Relaxed structures from a DFT study of an adatom of Hf on free-standing monolayer 1T-PtSe2

They can include metastable forms and reference structures, such as a clean host or a free molecule. Learned potentials proposed many of the starting structures, and made any amorphous part.

A slab (HfPt25Se50, charge -2, net moment 2 μB), relaxed in r2SCAN+rVV10:
76
Lattice="18.4222 0 0 -9.2111 15.9541 0 0 0 19" pbc="T T F"
Se 9.203 13.501 7.646
Se 7.332 4.247 7.728
Se 10.985 4.273 7.71
Se 0.297 4.425 7.704
Se 9.222 7.408 7.693
Se 12.903 7.399 7.741
Se 1.863 7.491 7.739
Se 5.571 7.47 7.688
Se -3.684 10.629 7.736
Se 11.081 10.607 7.723
Se 0.01 10.653 7.742
Se 3.713 10.651 7.738
Se -1.854 13.837 7.749
Se 5.493 1.085 7.791
Se 9.206 1.055 7.776
Se 3.65 4.214 7.809
Se -1.827 7.435 7.782
Se 7.362 10.684 7.758
Se 1.847 13.839 7.802
Se -5.546 13.851 7.788
Se 12.833 1.11 7.894
Se 1.717 1.1 8.043
Se 14.818 4.122 8.015
Se 5.565 13.923 7.964
Se 16.57 1.068 8.262
Pt 3.715 6.421 9.035
Pt 7.379 6.379 9.039
Pt 9.227 9.546 9.023
Pt 7.346 0.002 9.09
Pt 5.519 3.198 9.118
Pt 9.189 3.189 9.068
Pt -3.675 6.389 9.129
Pt 11.058 6.358 9.066
Pt 0.041 6.451 9.127
Pt 12.91 9.541 9.057
Pt -1.837 9.585 9.071
Pt 1.861 9.607 9.068
Pt 5.543 9.577 9.064
Pt 11.074 12.712 9.099
Pt -3.689 12.759 9.073
Pt -0.016 12.768 9.086
Pt 3.666 12.751 9.136
Pt 3.682 0 9.165
Pt 12.882 3.167 9.241
Pt 7.387 12.71 9.186
Pt 1.799 15.949 9.163
Pt 1.887 3.273 9.278
Pt -1.721 3.368 9.392
Pt 9.284 15.812 9.374
Pt 5.369 15.888 9.458
Se 7.373 2.12 10.426
Se 9.2 5.315 10.382
Se 5.537 5.354 10.387
Se -3.667 8.534 10.412
Se 3.695 8.525 10.378
Se 7.392 8.5 10.363
Se 11.059 8.491 10.366
Se 0.013 8.588 10.429
Se 9.26 11.604 10.414
Se -5.494 11.66 10.412
Se -1.853 11.701 10.396
Se 1.807 11.702 10.43
Se -3.669 14.863 10.425
Se -0.064 14.871 10.442
Se 3.733 2.112 10.533
Se 10.964 2.146 10.458
Se 12.887 5.339 10.451
Se -1.807 5.505 10.511
Se 1.928 5.472 10.456
Se 5.494 11.66 10.47
Se -7.274 14.776 10.504
Se 3.516 14.784 10.563
Hf 16.661 1.176 10.846
Se 7.784 14.533 10.927
Se 0.127 2.933 11.08
Se 14.216 1.616 11.354

A slab (HfPt25Se50, charge -2), relaxed in HSE06:
76
Lattice="18.4601 0 0 -9.23 15.9869 0 0 0 19" pbc="T T F"
Se 10.648 4.537 7.177
Se 12.78 1.126 7.406
Se 2.13 1.215 7.402
Se 5.585 1.072 7.526
Se 9.215 1.055 7.487
Se 7.327 4.33 7.463
Se 12.948 7.449 7.529
Se 9.171 7.552 7.528
Se 14.863 4.166 7.643
Se 3.684 4.305 7.57
Se -1.81 7.438 7.596
Se 1.842 7.469 7.634
Se 5.513 7.525 7.594
Se -3.668 10.635 7.573
Se 0.026 10.64 7.619
Se -5.554 13.826 7.606
Se -1.817 13.838 7.567
Se 16.636 1.02 7.743
Se -0.011 4.229 7.651
Se 3.708 10.697 7.733
Se 11.06 10.676 7.662
Se 1.909 13.809 7.652
Se 7.373 10.829 7.828
Se 9.127 13.801 7.944
Se 5.658 13.841 7.99
Pt 9.19 3.236 8.709
Pt 12.879 3.208 8.698
Pt 7.408 0.004 8.838
Pt 11.057 0.022 8.835
Pt 5.546 3.213 8.821
Pt 7.373 6.421 8.835
Pt 11.037 6.417 8.752
Pt 0.173 0.024 8.898
Pt 3.764 0.004 8.853
Pt 1.928 3.208 8.886
Pt 0.003 6.376 8.932
Pt 3.696 6.405 8.908
Pt 14.771 6.351 8.856
Pt -5.518 9.565 8.875
Pt -1.837 9.571 8.896
Pt -3.668 12.773 8.874
Pt 0.01 12.783 8.909
Pt 14.69 0.056 9
Pt 1.843 9.589 8.964
Pt 5.529 9.606 9.014
Pt 9.241 9.604 8.974
Pt -7.35 12.765 9.02
Pt -1.794 3.162 9.051
Pt 3.693 12.797 9.086
Pt 7.403 12.73 9.421
Se 11.054 2.223 9.973
Se 12.853 5.264 10.012
Se 7.409 2.146 10.102
Se 9.23 5.326 10.052
Se 3.75 2.11 10.172
Se -1.861 5.341 10.232
Se 1.869 5.325 10.236
Se 5.563 5.319 10.155
Se -3.693 8.49 10.167
Se -0.015 8.509 10.229
Se 7.402 8.488 10.244
Se 11.116 8.478 10.179
Se -5.46 11.682 10.213
Se -1.845 11.713 10.191
Se -3.65 14.901 10.181
Se -0.007 14.927 10.19
Se -7.271 14.961 10.223
Se 3.684 8.5 10.263
Se 1.791 11.714 10.283
Se 3.615 15.019 10.258
Se 0.105 2.132 10.358
Se 5.44 11.62 10.478
Se 9.394 11.62 10.455
Se 15.058 2.029 10.637
Hf 7.475 15.984 10.552
Se 7.388 13.883 11.823

A slab (HfPt25Se50), relaxed in r2SCAN+rVV10:
76
Lattice="18.4222 0 0 -9.2111 15.9541 0 0 0 19" pbc="T T F"
Pt 0.001 0.797 7.733
Se 2.304 1.27 8.02
Se 16.121 1.273 8.018
Se 0.002 4.235 8.346
Se 9.216 13.607 8.267
Se 5.568 1.04 8.389
Se 12.857 1.041 8.389
Se 9.213 1.059 8.404
Se 3.714 4.301 8.375
Se 7.386 4.274 8.386
Se 11.039 4.274 8.386
Se 14.712 4.302 8.375
Se -1.846 7.45 8.419
Se 1.851 7.45 8.419
Se 5.531 7.468 8.428
Se 9.213 7.47 8.423
Se 12.895 7.468 8.428
Se 0.003 10.627 8.443
Se -5.513 13.791 8.424
Se -1.835 13.809 8.443
Se 1.84 13.809 8.443
Se 5.519 13.792 8.423
Se -3.681 10.634 8.454
Se 3.686 10.634 8.453
Se 7.367 10.659 8.462
Se 11.06 10.66 8.463
Pt 1.882 3.186 9.636
Pt 16.543 3.187 9.636
Pt 14.699 -0.001 9.684
Pt 5.545 3.195 9.692
Pt 9.213 3.197 9.719
Pt 12.881 3.196 9.692
Pt -3.685 6.384 9.742
Pt 0.002 6.363 9.713
Pt 3.689 6.383 9.741
Pt 7.373 6.388 9.737
Pt 11.053 6.388 9.737
Pt -1.824 15.947 9.748
Pt 1.828 15.948 9.748
Pt -5.485 15.951 9.687
Pt -5.524 9.577 9.776
Pt -1.837 9.561 9.765
Pt 1.842 9.561 9.765
Pt 5.529 9.578 9.776
Pt 9.213 9.578 9.769
Pt -7.358 12.757 9.785
Pt -3.676 12.757 9.775
Pt 0.003 12.75 9.772
Pt 3.682 12.758 9.774
Pt 7.364 12.758 9.783
Hf 9.223 15.615 9.958
Se 3.696 2.133 10.991
Se 7.373 2.135 11.043
Se 11.052 2.136 11.043
Se 14.729 2.134 10.989
Se 0.001 2.155 11.006
Se -1.827 5.282 11.029
Se 1.831 5.281 11.029
Se 5.535 5.302 11.043
Se 12.891 5.302 11.043
Se 9.213 5.315 11.055
Se -3.676 8.499 11.094
Se 0.003 8.481 11.077
Se 3.681 8.499 11.094
Se 7.375 8.501 11.086
Se 11.052 8.501 11.086
Se -5.517 11.701 11.112
Se -1.833 11.687 11.102
Se 1.839 11.687 11.101
Se 5.523 11.703 11.11
Se 9.213 11.696 11.114
Se -3.671 14.902 11.077
Se 0.002 14.883 11.095
Se 3.677 14.902 11.077
Se -7.135 14.83 11.267
Se 7.149 14.837 11.255

A slab (HfPt25Se50), relaxed in HSE06:
76
Lattice="18.4601 0 0 -9.23 15.9869 0 0 0 19" pbc="T T F"
Pt 0.001 0.84 7.737
Se 2.308 1.295 8.069
Se 16.154 1.296 8.069
Se 9.231 13.607 8.312
Se 5.573 1.047 8.438
Se 12.889 1.047 8.438
Se 0.001 4.26 8.413
Se 3.721 4.313 8.432
Se 7.4 4.283 8.44
Se 11.062 4.283 8.44
Se 14.741 4.314 8.432
Se 9.231 1.061 8.456
Se -1.851 7.469 8.484
Se 1.853 7.469 8.484
Se 5.541 7.482 8.486
Se 9.231 7.481 8.477
Se 12.921 7.482 8.486
Se -3.69 10.655 8.512
Se 0.001 10.65 8.504
Se 3.692 10.655 8.512
Se 7.38 10.673 8.515
Se 11.082 10.674 8.515
Se -5.527 13.817 8.475
Se -1.841 13.838 8.495
Se 1.843 13.838 8.495
Se 5.529 13.817 8.475
Pt 3.73 -0.001 9.713
Pt 14.732 0 9.713
Pt 1.886 3.203 9.675
Pt 5.554 3.203 9.724
Pt 9.231 3.202 9.749
Pt 12.908 3.203 9.724
Pt 16.576 3.204 9.674
Pt -3.694 6.399 9.781
Pt 0.001 6.383 9.758
Pt 3.696 6.399 9.781
Pt 7.387 6.4 9.771
Pt 11.075 6.4 9.771
Pt -5.536 9.596 9.813
Pt -1.843 9.585 9.806
Pt 1.845 9.585 9.806
Pt 5.538 9.596 9.813
Pt 9.231 9.594 9.802
Pt -7.373 12.776 9.814
Pt -3.686 12.784 9.807
Pt 0.001 12.781 9.805
Pt 3.688 12.784 9.807
Pt 7.375 12.776 9.814
Pt -1.832 15.982 9.775
Pt 1.834 15.982 9.775
Hf 9.232 15.667 9.947
Se 3.703 2.136 11
Se 14.759 2.136 11
Se 0.001 2.177 11.025
Se 7.387 2.14 11.051
Se 11.075 2.14 11.051
Se -1.834 5.298 11.051
Se 1.836 5.297 11.051
Se 5.546 5.311 11.056
Se 9.231 5.323 11.065
Se 12.916 5.312 11.056
Se -3.687 8.521 11.112
Se 0.001 8.505 11.098
Se 3.689 8.521 11.112
Se 7.389 8.516 11.099
Se 11.073 8.516 11.099
Se -5.531 11.728 11.123
Se -1.84 11.718 11.115
Se 1.842 11.718 11.116
Se 5.533 11.728 11.123
Se 9.231 11.715 11.123
Se -3.688 14.937 11.08
Se 0.001 14.919 11.1
Se 3.69 14.937 11.081
Se -7.162 14.862 11.263
Se 7.165 14.862 11.262

A slab (HfPt25Se50, charge +1, net moment 1 μB), relaxed in HSE06:
76
Lattice="18.4601 0 0 -9.23 15.9869 0 0 0 19" pbc="T T F"
Se 0.242 4.402 7.736
Se 5.507 1.061 7.809
Se 9.196 1.056 7.844
Se 3.671 4.278 7.802
Se 7.375 4.323 7.766
Se 1.845 7.511 7.842
Se 5.572 7.544 7.832
Se 9.27 7.496 7.893
Se -3.707 10.626 7.93
Se -0.019 10.638 7.907
Se 3.705 10.68 7.913
Se -5.564 13.822 7.938
Se -1.876 13.824 7.878
Se 1.825 13.838 7.945
Se 1.777 1.032 7.981
Se 12.751 1.136 7.995
Se 11.161 4.257 7.955
Se -1.875 7.417 7.955
Se 12.954 7.418 7.984
Se 11.082 10.682 7.976
Se 7.392 10.805 8.029
Se 14.818 4.114 8.244
Se 5.555 13.926 8.175
Se 9.23 13.92 8.167
Se 16.526 0.989 8.374
Pt 5.538 3.225 9.08
Pt 9.178 3.213 9.116
Pt 3.719 6.431 9.095
Pt 7.388 6.424 9.136
Pt -1.888 15.984 9.141
Pt 1.931 3.25 9.163
Pt 0.042 6.418 9.193
Pt 11.076 6.391 9.249
Pt -1.854 9.568 9.227
Pt 1.844 9.595 9.196
Pt 5.546 9.623 9.227
Pt -3.697 12.766 9.219
Pt -0.041 12.766 9.21
Pt -5.515 15.983 9.199
Pt 14.777 6.362 9.331
Pt 9.236 9.605 9.251
Pt 12.928 9.569 9.259
Pt -7.353 12.772 9.332
Pt 3.635 12.757 9.295
Pt 1.728 15.973 9.254
Pt 12.819 3.165 9.442
Pt -1.686 3.263 9.406
Pt 7.4 12.821 9.472
Pt -9.11 15.967 9.541
Pt 5.244 15.918 9.569
Se 7.342 2.156 10.399
Se 5.546 5.341 10.4
Se 1.927 5.373 10.435
Se 3.776 2.148 10.472
Se 9.177 5.317 10.464
Se 0.013 8.536 10.525
Se 3.704 8.509 10.458
Se 7.382 8.509 10.514
Se 11.058 8.512 10.547
Se -1.862 11.703 10.52
Se 1.779 11.691 10.544
Se -3.68 14.922 10.486
Se -0.116 14.897 10.512
Se 10.847 2.127 10.558
Se -1.742 5.39 10.592
Se -3.685 8.522 10.561
Se -5.499 11.691 10.569
Se 5.487 11.697 10.633
Se -7.21 14.9 10.649
Se 12.881 5.352 10.653
Se 9.273 11.665 10.655
Se 3.424 14.798 10.678
Se 0.268 2.235 10.845
Hf 16.36 1.216 10.974
Se 7.881 14.701 11.191
Se 13.905 1.768 11.264

A slab (HfPt25Se50), relaxed in HSE06:
76
Lattice="18.4601 0 0 -9.23 15.9869 0 0 0 19" pbc="T T F"
Se 2.125 1.2 7.376
Se 12.664 1.198 7.375
Se 5.591 1.053 7.549
Se 9.198 1.053 7.549
Se 7.396 4.288 7.525
Se 16.624 1.036 7.578
Se 0.005 4.246 7.571
Se 14.786 4.246 7.571
Se 3.692 4.27 7.561
Se 11.1 4.269 7.562
Se -1.835 7.453 7.569
Se 1.855 7.462 7.577
Se 5.556 7.476 7.566
Se 9.236 7.475 7.567
Se 12.936 7.461 7.578
Se -3.685 10.649 7.59
Se 0.014 10.649 7.589
Se -5.553 13.835 7.617
Se 1.882 13.834 7.616
Se -1.836 13.852 7.593
Se 3.711 10.675 7.651
Se 11.08 10.675 7.651
Se 7.395 10.784 7.741
Se 5.647 13.817 7.846
Se 9.142 13.814 7.844
Pt 0.13 0.04 8.813
Pt 14.657 0.042 8.813
Pt 1.908 3.209 8.844
Pt 5.563 3.204 8.829
Pt 9.227 3.204 8.83
Pt 12.884 3.207 8.845
Pt 3.744 0.008 8.859
Pt 11.045 0.008 8.859
Pt -1.834 3.197 8.892
Pt -3.681 6.385 8.873
Pt 0.011 6.385 8.872
Pt 3.706 6.393 8.867
Pt 7.396 6.399 8.866
Pt 11.085 6.391 8.868
Pt -5.521 9.582 8.906
Pt -1.835 9.581 8.884
Pt 1.851 9.583 8.905
Pt 5.539 9.588 8.942
Pt 9.251 9.587 8.942
Pt -3.679 12.78 8.896
Pt 0.008 12.78 8.895
Pt -1.836 15.982 8.89
Pt -7.367 12.777 8.991
Pt 3.697 12.778 8.99
Pt 7.394 12.735 9.283
Se 3.737 2.141 10.141
Se 11.053 2.14 10.141
Se 7.395 2.152 10.143
Se -1.834 5.327 10.175
Se 1.86 5.336 10.187
Se 5.555 5.324 10.159
Se 9.236 5.323 10.16
Se 12.931 5.333 10.188
Se -3.673 8.505 10.186
Se 0.003 8.505 10.185
Se 3.694 8.496 10.199
Se 7.395 8.495 10.218
Se 11.096 8.495 10.199
Se -5.489 11.703 10.227
Se -1.835 11.71 10.19
Se 1.819 11.703 10.226
Se -3.677 14.903 10.213
Se 0.006 14.903 10.213
Se -7.337 14.984 10.182
Se 3.665 14.984 10.182
Se 0.008 2.161 10.265
Se 14.786 2.163 10.271
Hf 16.624 0.076 10.402
Se 5.451 11.62 10.369
Se 9.338 11.619 10.369
Se 7.393 13.951 11.625

A slab (HfPt25Se50, charge -1, net moment 1 μB), relaxed in HSE06:
76
Lattice="18.4601 0 0 -9.23 15.9869 0 0 0 19" pbc="T T F"
Se 2.057 1.16 7.341
Se 12.651 1.215 7.326
Se 3.853 4.377 7.344
Se 7.422 4.316 7.435
Se 5.572 1.058 7.465
Se 9.191 1.067 7.476
Se 11.092 4.298 7.5
Se -1.853 7.449 7.53
Se 1.836 7.457 7.504
Se 5.578 7.52 7.491
Se 9.246 7.508 7.52
Se 12.933 7.474 7.547
Se -3.698 10.649 7.55
Se -0.001 10.645 7.527
Se -1.852 13.849 7.525
Se 16.616 1.035 7.622
Se -0.05 4.202 7.563
Se 14.789 4.245 7.554
Se 3.71 10.68 7.6
Se 11.072 10.696 7.638
Se -5.575 13.826 7.584
Se 1.877 13.834 7.556
Se 7.399 10.814 7.726
Se 5.649 13.813 7.841
Se 9.133 13.846 7.876
Pt 1.934 3.225 8.688
Pt 5.571 3.224 8.718
Pt 3.732 0.016 8.798
Pt 7.381 0.005 8.808
Pt 11.027 0.013 8.796
Pt 14.626 0.038 8.801
Pt 9.224 3.215 8.761
Pt 12.863 3.217 8.802
Pt -3.687 6.387 8.846
Pt 0.004 6.369 8.816
Pt 3.718 6.408 8.761
Pt 7.398 6.417 8.793
Pt 11.08 6.407 8.827
Pt -1.842 9.58 8.837
Pt 1.84 9.578 8.837
Pt -3.686 12.785 8.849
Pt -0.004 12.781 8.829
Pt 0.112 0.065 8.875
Pt 16.587 3.183 8.933
Pt -5.525 9.592 8.878
Pt 5.535 9.6 8.9
Pt 9.248 9.603 8.921
Pt -7.372 12.795 8.99
Pt 3.681 12.776 8.95
Pt 7.384 12.737 9.301
Se 3.737 2.181 10.012
Se 11.03 2.137 10.087
Se 7.383 2.155 10.063
Se 1.89 5.299 10.052
Se 5.551 5.33 10.054
Se 9.224 5.327 10.097
Se 0.004 8.502 10.125
Se 3.678 8.492 10.134
Se -1.836 11.716 10.136
Se -3.674 14.918 10.149
Se -0.014 14.908 10.139
Se 3.621 14.978 10.145
Se 14.702 2.154 10.247
Se -1.837 5.342 10.156
Se 12.914 5.337 10.151
Se -3.674 8.512 10.152
Se 7.384 8.498 10.174
Se 11.092 8.504 10.174
Se -5.481 11.712 10.202
Se 1.796 11.697 10.165
Se -7.313 15.006 10.179
Hf 16.569 0.033 10.434
Se 5.418 11.618 10.352
Se 9.337 11.623 10.371
Se -0.205 2.076 10.472
Se 7.394 13.904 11.674

A slab (HfPt25Se50, charge -1, net moment 1 μB), relaxed in HSE06:
76
Lattice="18.4601 0 0 -9.23 15.9869 0 0 0 19" pbc="T T F"
Se 12.593 1.246 7.845
Se 0.309 4.436 7.806
Se 5.518 1.086 7.901
Se 9.172 1.062 7.902
Se 3.655 4.25 7.941
Se 7.334 4.309 7.864
Se 1.856 7.507 7.928
Se 5.56 7.523 7.913
Se 9.235 7.46 7.918
Se -3.693 10.634 7.932
Se 0.011 10.652 7.935
Se -1.859 13.849 7.917
Se 11.115 4.268 7.965
Se -1.85 7.433 7.97
Se 12.922 7.429 7.964
Se 11.086 10.644 7.965
Se 3.723 10.676 7.968
Se 7.379 10.758 8.046
Se 9.233 13.716 8.044
Se -5.549 13.839 7.961
Se 1.854 13.856 7.974
Se 1.782 1.073 8.08
Se 14.782 4.152 8.181
Se 5.617 13.934 8.208
Se 16.593 1.051 8.352
Pt 7.346 0 9.214
Pt 5.526 3.213 9.212
Pt 9.175 3.211 9.174
Pt 3.707 6.426 9.2
Pt 7.377 6.412 9.213
Pt -1.841 9.586 9.241
Pt -3.684 12.771 9.236
Pt -0.016 12.784 9.237
Pt 10.977 0.004 9.268
Pt 1.893 3.24 9.322
Pt 0.037 6.436 9.26
Pt 11.066 6.393 9.261
Pt 14.767 6.389 9.309
Pt -5.524 9.568 9.255
Pt 1.857 9.614 9.253
Pt 5.547 9.617 9.29
Pt 9.243 9.581 9.259
Pt -7.342 12.741 9.316
Pt 3.675 12.789 9.32
Pt -5.512 15.978 9.261
Pt 12.814 3.198 9.401
Pt 14.523 0.009 9.482
Pt -1.767 3.314 9.464
Pt 7.434 12.779 9.486
Pt -9.092 15.891 9.51
Se 7.366 2.137 10.496
Se 5.537 5.346 10.512
Se 9.194 5.318 10.517
Se 1.904 5.401 10.549
Se 3.696 8.526 10.54
Se -1.848 11.715 10.536
Se -3.681 14.893 10.548
Se 3.75 2.111 10.589
Se 10.896 2.134 10.563
Se -1.803 5.438 10.611
Se 12.896 5.379 10.643
Se -3.677 8.542 10.564
Se 7.399 8.514 10.564
Se 11.08 8.522 10.561
Se 0.005 8.569 10.573
Se -5.479 11.683 10.579
Se 1.805 11.731 10.576
Se -7.222 14.848 10.647
Se -0.085 14.895 10.564
Se 3.503 14.877 10.637
Se 9.314 11.629 10.656
Se 5.499 11.712 10.673
Hf 16.443 1.075 10.912
Se 0.082 2.62 11.014
Se 13.986 1.816 11.161
Se 8.028 14.582 11.194

A slab (HfPt25Se50, charge +2, net moment 2 μB), relaxed in rev-vdW-DF2:
76
Lattice="18.5935 0 0 -9.2967 16.1024 0 0 0 19" pbc="T T F"
Se 2.086 1.202 7.408
Se 12.789 1.202 7.407
Se 5.606 1.076 7.511
Se 9.269 1.076 7.511
Se 7.437 4.336 7.5
Se 11.174 4.314 7.55
Se 16.734 1.041 7.609
Se -0.04 4.261 7.62
Se 3.701 4.314 7.55
Se 14.915 4.262 7.62
Se -1.86 7.503 7.611
Se 1.839 7.514 7.596
Se 13.036 7.515 7.596
Se 5.577 7.553 7.568
Se 9.297 7.553 7.568
Se -3.716 10.722 7.612
Se -0.002 10.722 7.612
Se 3.716 10.75 7.646
Se 11.159 10.75 7.646
Se -5.596 13.929 7.601
Se -1.859 13.939 7.581
Se 1.877 13.929 7.6
Se 7.437 10.884 7.734
Se 5.648 13.917 7.801
Se 9.227 13.917 7.801
Pt 0.17 0.004 8.833
Pt 14.704 0.003 8.834
Pt 5.592 3.238 8.828
Pt 9.283 3.238 8.828
Pt 3.752 0.017 8.866
Pt 7.438 -0.001 8.878
Pt 11.124 0.017 8.865
Pt 1.91 3.232 8.876
Pt 12.965 3.232 8.875
Pt -0.004 6.425 8.933
Pt 3.722 6.446 8.892
Pt 11.152 6.446 8.891
Pt 14.879 6.425 8.933
Pt 7.437 6.46 8.879
Pt -5.57 9.65 8.945
Pt -1.859 9.649 8.94
Pt 1.851 9.65 8.945
Pt -3.715 12.875 8.924
Pt -0.003 12.875 8.924
Pt 16.734 3.197 8.998
Pt 5.574 9.675 8.964
Pt 9.301 9.675 8.964
Pt -7.422 12.862 9.006
Pt 3.703 12.861 9.006
Pt 7.438 12.883 9.292
Se 3.77 2.164 10.192
Se 7.438 2.174 10.162
Se 11.105 2.164 10.191
Se 1.876 5.354 10.244
Se 5.592 5.363 10.193
Se 9.283 5.363 10.193
Se 12.999 5.354 10.243
Se -3.714 15.04 10.226
Se -0.004 15.04 10.225
Se -7.393 15.065 10.243
Se 3.673 15.065 10.243
Se -1.859 5.355 10.279
Se -3.717 8.563 10.263
Se -0.002 8.563 10.262
Se 3.721 8.56 10.251
Se 7.437 8.57 10.263
Se 11.153 8.56 10.251
Se -5.544 11.792 10.283
Se -1.859 11.808 10.254
Se 1.825 11.791 10.283
Hf 16.734 0.227 10.398
Se 0.047 2.159 10.387
Se 14.828 2.16 10.388
Se 5.492 11.732 10.409
Se 9.383 11.732 10.409
Se 7.439 14.163 11.593

A slab (HfPt25Se50, charge +1, net moment 1 μB), relaxed in rev-vdW-DF2:
76
Lattice="18.5935 0 0 -9.2967 16.1024 0 0 0 19" pbc="T T F"
Se 2.097 1.203 7.368
Se 12.778 1.203 7.367
Se 5.615 1.066 7.521
Se 9.259 1.066 7.521
Se 16.736 1.055 7.522
Se 3.71 4.31 7.54
Se 7.437 4.325 7.504
Se 11.166 4.31 7.541
Se -0.012 4.283 7.553
Se 14.888 4.282 7.554
Se -1.859 7.517 7.565
Se 1.853 7.524 7.568
Se 5.584 7.543 7.555
Se 9.292 7.543 7.555
Se 13.022 7.524 7.569
Se -3.722 10.732 7.59
Se 0.004 10.732 7.59
Se 3.727 10.755 7.64
Se 11.148 10.755 7.64
Se -5.608 13.933 7.601
Se -1.86 13.947 7.581
Se 1.889 13.933 7.6
Se 7.438 10.87 7.727
Se 5.672 13.911 7.793
Se 9.204 13.911 7.794
Pt 0.134 0.031 8.787
Pt 14.743 0.032 8.784
Pt 1.904 3.236 8.846
Pt 5.591 3.231 8.83
Pt 9.284 3.231 8.83
Pt 12.971 3.235 8.847
Pt 3.739 0.014 8.862
Pt 11.135 0.014 8.861
Pt -1.858 3.217 8.894
Pt -0.001 6.434 8.885
Pt 3.722 6.443 8.874
Pt 11.153 6.442 8.875
Pt 14.876 6.434 8.886
Pt 7.438 6.451 8.873
Pt -5.573 9.655 8.925
Pt -1.859 9.656 8.907
Pt 1.855 9.656 8.924
Pt -3.721 12.878 8.913
Pt 0.002 12.879 8.913
Pt -1.86 16.099 8.892
Pt 5.573 9.664 8.956
Pt 9.302 9.663 8.956
Pt 3.721 12.869 9
Pt 11.154 12.868 9.001
Pt 7.437 12.853 9.284
Se 3.751 2.163 10.174
Se 7.437 2.171 10.169
Se 11.124 2.162 10.173
Se -1.859 5.357 10.21
Se 1.862 5.363 10.213
Se 5.586 5.361 10.186
Se 9.289 5.361 10.186
Se 13.013 5.362 10.213
Se -3.713 8.566 10.228
Se -0.005 8.566 10.228
Se 3.715 8.557 10.235
Se 11.16 8.557 10.236
Se -1.859 11.806 10.233
Se -3.722 15.031 10.233
Se 0.003 15.031 10.233
Se -7.422 15.084 10.22
Se 3.704 15.086 10.218
Se -0.005 2.169 10.297
Se 14.882 2.168 10.297
Se 7.437 8.559 10.255
Se -5.549 11.794 10.268
Se 1.83 11.795 10.267
Hf 16.734 0.086 10.368
Se 5.486 11.713 10.407
Se 9.388 11.713 10.408
Se 7.435 14.086 11.633

A slab (HfPt25Se50), relaxed in rev-vdW-DF2:
76
Lattice="18.5935 0 0 -9.2967 16.1024 0 0 0 19" pbc="T T F"
Se 2.117 1.203 7.365
Se 12.758 1.203 7.365
Se 5.616 1.063 7.538
Se 9.259 1.064 7.538
Se 16.734 1.056 7.54
Se 3.713 4.308 7.543
Se 7.437 4.322 7.513
Se 11.162 4.308 7.544
Se 5.584 7.533 7.548
Se 9.291 7.533 7.548
Se -0.006 4.283 7.554
Se 14.88 4.283 7.554
Se -1.859 7.513 7.556
Se 1.856 7.521 7.563
Se 13.019 7.521 7.563
Se -3.721 10.732 7.578
Se 0.003 10.732 7.578
Se 3.725 10.756 7.633
Se 11.15 10.756 7.633
Se -5.602 13.941 7.601
Se 1.883 13.941 7.601
Se -1.859 13.957 7.582
Se 7.438 10.861 7.715
Se 5.672 13.917 7.806
Se 9.202 13.918 7.806
Pt 0.107 0.039 8.813
Pt 14.768 0.038 8.812
Pt 1.907 3.236 8.848
Pt 5.591 3.231 8.84
Pt 9.284 3.231 8.84
Pt 12.968 3.236 8.849
Pt 3.752 0.011 8.873
Pt 7.437 0.001 8.901
Pt 11.123 0.011 8.873
Pt -1.859 3.224 8.894
Pt 0 6.435 8.881
Pt 3.721 6.442 8.875
Pt 11.153 6.443 8.875
Pt 14.875 6.435 8.881
Pt 7.437 6.45 8.873
Pt -5.572 9.657 8.914
Pt -1.859 9.656 8.896
Pt 1.853 9.657 8.914
Pt 5.57 9.663 8.946
Pt 9.305 9.663 8.946
Pt -3.717 12.878 8.906
Pt -0.001 12.878 8.906
Pt -7.433 12.875 8.992
Pt 3.715 12.875 8.992
Pt 7.438 12.839 9.266
Se 3.749 2.161 10.175
Se 7.437 2.171 10.177
Se 11.125 2.161 10.175
Se -1.859 5.367 10.207
Se 1.862 5.372 10.216
Se 5.584 5.368 10.191
Se 9.291 5.368 10.191
Se 13.013 5.373 10.216
Se -3.712 8.57 10.219
Se -0.007 8.57 10.219
Se 3.711 8.563 10.23
Se 7.438 8.565 10.245
Se 11.164 8.563 10.23
Se -1.859 11.801 10.225
Se -3.719 15.018 10.246
Se 0.001 15.018 10.246
Se -7.414 15.095 10.212
Se 3.695 15.095 10.212
Se 0.001 2.178 10.284
Se 14.874 2.177 10.283
Se -5.544 11.795 10.257
Se 1.825 11.795 10.258
Hf 16.734 0.081 10.407
Se 5.483 11.716 10.393
Se 9.392 11.716 10.393
Se 7.439 14.059 11.635
